Relaxed structures from a DFT study of the aqueous equilibrium [MoF4(H2O)2] + F⁻ ⇌ [MoF5(H2O)]⁻ + H2O

They can include metastable forms and fragments. Learned potentials proposed many of the starting structures.

A dissolved species (4 F, 4 H, 1 Mo and 2 O atoms, triplet), relaxed in B3LYP-D4 in a continuum of water:
11
pbc="F F F"
Mo -0.019 -0.031 0.072
F -0.796 0.7 -1.535
F 1.745 0.235 -0.657
F -1.785 -0.265 0.809
F 0.749 -0.792 1.666
O -0.127 -2.007 -0.757
O 0.09 1.919 0.964
H 0.614 -2.61 -0.565
H -0.301 -2.083 -1.713
H -0.748 2.329 1.245
H 0.579 2.604 0.473

A dissolved species (4 F, 6 H, 1 Mo and 3 O atoms, triplet), relaxed in B3LYP-D4 in a continuum of water:
14
pbc="F F F"
Mo -0.247 -0.106 -0.258
F 1.053 0.452 1.085
F 0.043 -0.143 -2.178
F -1.983 0.698 -0.586
F -1.085 -1.851 -0.393
O -1.233 -0.259 1.767
O 0.344 2.028 -0.702
O 1.529 -1.492 -0.389
H -1.975 -0.886 1.804
H -0.63 -0.51 2.487
H 0.481 2.577 0.088
H -0.296 2.507 -1.255
H 1.613 -1.953 -1.241
H 2.386 -1.062 -0.229

A dissolved species (4 F, 6 H, 1 Mo and 3 O atoms, triplet), relaxed in B3LYP-D4 in a continuum of water:
14
pbc="F F F"
Mo -0.023 -0.366 -0.106
F -0.27 -1.396 -1.73
F 1.134 -1.784 0.541
F 0.289 1.555 0.032
F -1.538 -1.303 0.672
O -1.731 0.7 -1.13
O 1.865 0.105 -1.241
O 0.239 0.151 2.081
H -2.036 1.503 -0.673
H -2.522 0.152 -1.268
H 2.399 0.821 -0.857
H 2.467 -0.65 -1.355
H -0.132 1.012 2.338
H -0.141 -0.501 2.694

A dissolved species (4 F, 4 H, 1 Mo and 2 O atoms, singlet), relaxed in B3LYP-D4 in a continuum of water:
11
pbc="F F F"
Mo -0.083 -0.625 0.308
F 0.999 0.011 1.688
F -1.145 -1.092 -1.154
F -1.376 -1.388 1.579
F 0.873 -2.343 0.254
O -1.136 1.204 0.4
O 1.322 0.152 -1.062
H 1.319 1.043 -1.448
H -0.911 2.024 -0.071
H 2.055 -0.355 -1.452
H -1.917 1.369 0.956

A dissolved species (4 F, 6 H, 1 Mo and 3 O atoms, singlet), relaxed in B3LYP-D4 in a continuum of water:
14
pbc="F F F"
Mo -0.18 -0.179 0.477
F -0.017 -0.331 2.437
F -2.12 -0.009 0.56
F -0.809 -2.014 0.293
F 1.386 0.863 0.363
O -0.326 0.004 -1.638
O -0.741 2.02 0.823
O 1.626 -1.593 0.358
H -0.644 0.804 -2.09
H 0.215 -0.504 -2.265
H -1.689 2.134 0.643
H -0.281 2.647 0.239
H 1.304 -2.481 0.126
H 2.276 -1.36 -0.326

A dissolved species (4 F, 4 H, 1 Mo and 2 O atoms, singlet), relaxed in B3LYP-D4 in a continuum of water:
11
pbc="F F F"
Mo -0.69 -0.061 0.007
F -2.107 0.388 1.296
F -0.791 1.615 -0.805
F -0.382 -1.715 0.815
F -2.022 -0.829 -1.22
O 0.701 0.763 1.366
O 0.791 -0.568 -1.409
H 1.668 0.763 1.274
H 0.47 1.098 2.249
H 0.613 -1.017 -2.253
H 1.749 -0.436 -1.321

A dissolved species (4 F, 4 H, 1 Mo and 2 O atoms, triplet), relaxed in B3LYP-D4 in a continuum of water:
11
pbc="F F F"
Mo 0.013 -0.032 0.075
F -0.678 0.705 -1.568
F 1.811 0.199 -0.578
F -1.791 -0.244 0.721
F 0.697 -0.78 1.713
O -0.087 -2.026 -0.715
O 0.148 1.931 0.93
H 0.758 -2.488 -0.861
H -0.613 -2.156 -1.525
H -0.592 2.226 1.491
H 0.334 2.665 0.316

A dissolved species with 12 outer waters (4 F, 28 H, 1 Mo and 14 O atoms, triplet), relaxed in B3LYP-D4 in a continuum of water:
47
pbc="F F F"
Mo -0.047 1.291 -1.041
F -0.633 2.302 -2.558
F 1.773 1.998 -1.22
F -1.795 0.496 -0.779
F 0.582 0.286 0.5
O 0.502 -0.293 -2.317
O -0.623 2.896 0.196
H 1.077 -1.01 -1.914
H -0.237 -0.753 -2.832
H -0.514 2.827 1.193
H -0.378 3.833 -0.088
O -1.89 -2.085 0.224
H -1.834 -1.186 -0.157
H -2.384 -1.961 1.072
O 2.042 -2.106 -1.162
H 1.547 -2.489 -0.391
H 2.313 -2.858 -1.71
O -0.351 2.714 2.824
H -1.073 3.169 3.284
H -0.462 1.758 3.041
O 0.563 -3.013 0.933
H -0.342 -2.683 0.682
H 0.494 -3.98 0.917
O -0.641 -0.018 2.917
H -0.315 0.034 1.995
H -0.048 -0.699 3.318
O 1.042 -2.108 3.526
H 0.702 -2.769 4.147
H 0.892 -2.496 2.63
O -2.393 -3.481 -2.066
H -1.816 -4.26 -2.076
H -2.263 -3.074 -1.175
O -1.429 -1.464 -3.63
H -1.772 -2.237 -3.11
H -1.137 -1.831 -4.478
O 2.299 4.596 -1.948
H 2.247 3.65 -1.703
H 3.13 4.912 -1.561
O 3.817 0.061 -0.787
H 3.261 -0.741 -0.876
H 3.191 0.791 -0.941
O 0.015 5.302 -0.636
H 0.207 5.915 0.09
H 0.881 5.158 -1.097
O -2.998 -1.41 2.63
H -2.182 -0.884 2.826
H -3.02 -2.102 3.308

A dissolved species with 12 outer waters (4 F, 28 H, 1 Mo and 14 O atoms, triplet), relaxed in B3LYP-D4 in a continuum of water:
47
pbc="F F F"
Mo 1.622 0.556 -0.411
F 1.75 1.724 -1.953
F 3.527 0.519 -0.168
F -0.321 0.56 -0.61
F 1.393 -0.632 1.107
O 1.763 -1.107 -1.7
O 1.509 2.243 0.863
H 1.868 -2.004 -1.249
H 1.029 -1.206 -2.387
H 1.454 2.074 1.853
H 0.79 2.917 0.641
O 0.047 -3.072 3.827
H -0.692 -3.498 4.287
H -0.063 -3.324 2.878
O -0.208 -3.59 1.107
H -0.8 -2.876 0.744
H -0.682 -4.42 0.947
O -0.158 -1.323 -3.47
H -0.928 -1.836 -3.11
H 0.116 -1.797 -4.269
O -2.292 -2.623 -2.368
H -2.168 -3.584 -2.338
H -2.224 -2.326 -1.429
O -0.384 3.946 0.229
H -0.125 4.865 0.393
H -0.432 3.856 -0.762
O -2.916 -0.647 2.414
H -2.01 -0.467 2.769
H -3.328 0.225 2.312
O -0.301 -0.407 3.227
H 0.189 -0.481 2.382
H -0.186 -1.306 3.622
O 2.022 -3.413 -0.475
H 1.219 -3.535 0.093
H 2.022 -4.167 -1.085
O -0.392 3.451 -2.426
H 0.389 2.865 -2.423
H -0.15 4.217 -2.994
O 1.35 1.795 3.478
H 0.936 2.536 3.948
H 0.729 1.036 3.584
O -1.791 -1.622 0.121
H -1.249 -0.852 -0.151
H -2.323 -1.292 0.888
O 0.225 5.627 -4.044
H 0.755 6.298 -3.584
H -0.582 6.098 -4.309

A dissolved species with 12 outer waters (4 F, 30 H, 1 Mo and 15 O atoms, triplet), relaxed in B3LYP-D4 in a continuum of water:
50
pbc="F F F"
Mo 0.36 -1.05 -1.422
F 1.329 -2.773 -1.269
F -0.787 0.348 -2.304
F -1.349 -2.081 -1.42
F 0.605 -1.452 -3.311
O 0.33 -1.582 0.708
O 0.267 0.728 -0.159
O 2.366 -0.255 -1.589
H -0.367 -1.133 1.263
H 0.246 -2.567 0.9
H 0.986 0.811 0.488
H 0.2 1.618 -0.62
H 2.394 0.672 -1.977
H 2.79 -0.228 -0.696
O 0.09 -4.131 1.34
H 0.994 -4.472 1.569
H -0.431 -4.216 2.153
O -1.637 -0.482 2.187
H -1.772 0.488 2.054
H -1.636 -0.629 3.145
O 3.702 -3.24 -0.047
H 3.746 -2.383 0.423
H 2.888 -3.137 -0.587
O 0.162 3.146 -1.222
H -0.774 3.425 -1.426
H 0.489 3.791 -0.575
O 3.043 -0.715 1.018
H 3.279 -0.114 1.74
H 2.13 -1.02 1.201
O 2.245 2.123 -2.73
H 3.013 2.707 -2.641
H 1.505 2.59 -2.278
O -3.405 -1.399 0.192
H -2.707 -1.741 -0.41
H -2.907 -1.169 1.004
O -2.044 2.149 1.414
H -1.114 2.374 1.257
H -2.361 1.814 0.533
O 2.644 -4.974 1.786
H 3.107 -4.356 1.161
H 2.98 -4.742 2.665
O -2.97 1.114 -0.945
H -2.181 0.836 -1.464
H -3.313 0.268 -0.571
O -2.425 3.831 -1.655
H -2.827 2.948 -1.544
H -2.654 4.289 -0.813
O -3.054 4.726 0.921
H -2.719 3.86 1.248
H -2.457 5.387 1.304

A dissolved species with 12 outer waters (4 F, 30 H, 1 Mo and 15 O atoms, triplet), relaxed in B3LYP-D4 in a continuum of water:
50
pbc="F F F"
Mo -0.218 0.048 -0.592
F 1.09 0.314 0.833
F 0.201 0.457 -2.489
F -1.991 0.832 -0.949
F -1.059 -1.639 -1.187
O -1.27 -0.353 1.254
O 0.234 2.207 -0.459
O 1.466 -1.347 -0.918
H -2.168 -0.784 1.214
H -0.757 -0.79 1.986
H 0.151 2.504 0.491
H -0.37 2.814 -0.97
H 1.387 -1.947 -1.714
H 2.35 -0.877 -0.993
O -0.29 2.946 2.06
H -0.025 2.296 2.763
H 0.018 3.811 2.37
O 2.848 2.502 -1.368
H 1.93 2.455 -1.016
H 3.302 3.147 -0.805
O 3.762 -0.055 -1.17
H 4.307 -0.136 -0.373
H 3.493 0.9 -1.207
O -2.345 -3.678 -0.012
H -2.818 -4.176 -0.696
H -1.824 -3.001 -0.499
O -3.641 -1.584 1.178
H -3.959 -1.792 2.07
H -3.323 -2.443 0.806
O 1.359 -2.958 -3.048
H 0.809 -2.434 -3.683
H 0.846 -3.759 -2.865
O -1.528 3.945 -1.515
H -1.228 4.863 -1.431
H -2.101 3.785 -0.729
O 0.409 1.161 4.006
H 0.41 0.217 3.728
H 1.307 1.326 4.331
O -2.797 2.868 0.731
H -2.646 2.054 0.21
H -2.008 2.913 1.312
O 1.65 -2.913 1.385
H 2.595 -3.008 1.58
H 1.612 -2.368 0.564
O -0.145 -1.235 -4.537
H -0.046 -0.541 -3.845
H 0.289 -0.874 -5.325
O 0.2 -1.5 3.174
H -0.259 -2.122 3.759
H 0.79 -2.051 2.592

A dissolved species (5 F, 2 H, 1 Mo and 1 O atoms, charge -1, triplet), relaxed in B3LYP-D4 in a continuum of water:
9
pbc="F F F"
Mo -0.376 0.506 0
F -0.347 0.782 -1.921
F -1.532 2.092 0.238
F -1.925 -0.648 -0.186
F -0.365 0.183 1.915
F 1.221 1.595 0.175
O 0.895 -1.261 -0.296
H 1.833 -1.164 -0.056
H 0.596 -2.084 0.13

A dissolved species (5 F, 2 H, 1 Mo and 1 O atoms, charge -1, triplet), relaxed in B3LYP-D4 in a continuum of water:
9
pbc="F F F"
Mo 0.545 0.006 0.316
F -0.068 1.766 0.856
F 2.235 0.257 1.313
F 1.115 -1.758 -0.257
F 1.327 0.773 -1.286
F -0.314 -0.77 1.873
O -1.325 -0.31 -0.792
H -2.147 -0.044 -0.343
H -1.37 0.081 -1.682

A dissolved species (5 F, 2 H, 1 Mo and 1 O atoms, charge -1, triplet), relaxed in B3LYP-D4 in a continuum of water:
9
pbc="F F F"
Mo 0.454 0.32 0.298
F -0.685 1.063 1.683
F 2.03 1.238 1.064
F 0.773 -1.243 1.402
F 0.061 1.846 -0.836
F 1.548 -0.444 -1.113
O -1.308 -0.7 -0.525
H -1.265 -1.671 -0.569
H -1.607 -0.408 -1.404

A dissolved species (5 F, 2 H, 1 Mo and 1 O atoms, charge -1, triplet), relaxed in B3LYP-D4 in a continuum of water:
9
pbc="F F F"
Mo 0.541 0.324 -0.004
F -0.519 1.814 -0.655
F 0.345 0.988 1.809
F 1.53 -1.21 0.654
F 2.212 1.356 -0.235
F 0.682 -0.361 -1.814
O -1.305 -0.826 0.298
H -1.347 -1.703 -0.123
H -2.14 -0.381 0.07

A dissolved species (5 F, 2 H, 1 Mo and 1 O atoms, charge -1, singlet), relaxed in B3LYP-D4 in a continuum of water:
9
pbc="F F F"
Mo -0.367 0.506 0.026
F -0.194 0.613 -1.839
F -1.527 2.105 0.087
F -1.995 -0.651 -0.197
F -0.455 0.282 1.887
F 1.247 1.683 0.247
O 0.874 -1.209 -0.041
H 1.845 -1.207 0.01
H 0.572 -2.122 -0.181

A dissolved species (5 F, 2 H, 1 Mo and 1 O atoms, charge -1, singlet), relaxed in B3LYP-D4 in a continuum of water:
9
pbc="F F F"
Mo -0.523 -0.289 0.181
F -1.432 1.14 -0.629
F -0.569 -1.297 -1.558
F 0.508 -1.654 0.951
F -0.497 0.703 1.929
F -2.221 -1.146 0.718
O 1.285 0.644 -0.405
H 1.742 1.346 0.088
H 1.707 0.554 -1.276

A dissolved species with 12 outer waters (5 F, 26 H, 1 Mo and 13 O atoms, charge -1, triplet), relaxed in B3LYP-D4 in a continuum of water:
45
pbc="F F F"
Mo 0.947 -0.861 1.087
F -0.431 -0.373 2.353
F 2.355 -0.438 2.445
F 0.918 -2.708 1.67
F 1.022 1.005 0.49
F 2.343 -1.285 -0.221
O -0.551 -1.343 -0.313
H -0.346 -1.957 -1.082
H -1.248 -0.667 -0.616
O 2.17 -0.383 -2.861
H 2.191 -0.792 -1.973
H 1.284 -0.585 -3.198
O 2.449 -3.81 -1.51
H 2.201 -4.404 -0.763
H 2.632 -2.958 -1.072
O -2.3 3.6 1.862
H -3.125 4.032 1.596
H -1.854 3.353 1.014
O 1.622 -5.205 0.745
H 0.826 -5.735 0.581
H 1.293 -4.379 1.153
O -2.362 0.343 -1.088
H -1.972 1.227 -0.883
H -3.118 0.242 -0.458
O -0.047 -3.031 -2.281
H 0.875 -3.353 -2.102
H -0.007 -2.606 -3.151
O -1.037 2.635 -0.355
H -0.286 2.112 -0.011
H -0.659 3.143 -1.115
O -2.79 1.038 2.797
H -1.945 0.567 2.664
H -2.615 1.965 2.506
O 0.272 3.851 -2.445
H -0.093 3.593 -3.305
H 1.048 3.25 -2.303
O 1.987 1.677 4.102
H 2.867 1.959 4.392
H 2.154 0.913 3.509
O -4.328 0.008 0.8
H -3.826 0.395 1.566
H -5.104 0.578 0.693
O 2.317 2.166 -1.76
H 1.989 1.894 -0.883
H 2.281 1.326 -2.274

A dissolved species with 12 outer waters (5 F, 26 H, 1 Mo and 13 O atoms, charge -1, triplet), relaxed in B3LYP-D4 in a continuum of water:
45
pbc="F F F"
Mo 2.014 0.746 -1.155
F 1.37 2.275 -0.143
F 3.762 1.68 -1.466
F 2.708 -0.039 0.498
F 1.297 1.501 -2.774
F 2.687 -0.799 -2.141
O 0.166 -0.226 -0.784
H 0.198 -1.218 -0.588
H -0.578 -0.118 -1.47
O -2.546 -2.422 -0.945
H -3.029 -3.184 -1.298
H -1.607 -2.715 -0.86
O 1.346 -0.655 2.775
H 1.848 -0.393 3.562
H 1.92 -0.446 2.006
O -2.588 -1.83 1.844
H -2.112 -0.967 1.822
H -2.696 -2.064 0.897
O -1.853 2.964 2.231
H -2.814 2.913 2.347
H -1.558 2.026 2.104
O -1.843 -0.14 -2.412
H -2.295 -0.901 -1.985
H -2.351 0.672 -2.159
O -3.01 2.227 -1.745
H -3.751 2.15 -1.125
H -2.305 2.713 -1.241
O -0.087 -3.028 2.345
H -1.008 -2.683 2.277
H 0.448 -2.243 2.592
O 0.108 -2.806 -0.364
H 0.144 -2.984 0.61
H 0.927 -3.179 -0.772
O -0.975 0.44 1.728
H -0.203 0.139 2.26
H -0.655 0.342 0.805
O 2.407 -3.475 -1.679
H 3.136 -3.772 -1.114
H 2.604 -2.535 -1.874
O -1.086 3.573 -0.354
H -0.22 3.119 -0.367
H -1.396 3.456 0.576
O 4.248 4.196 -0.614
H 5.14 4.41 -0.922
H 4.088 3.279 -0.931
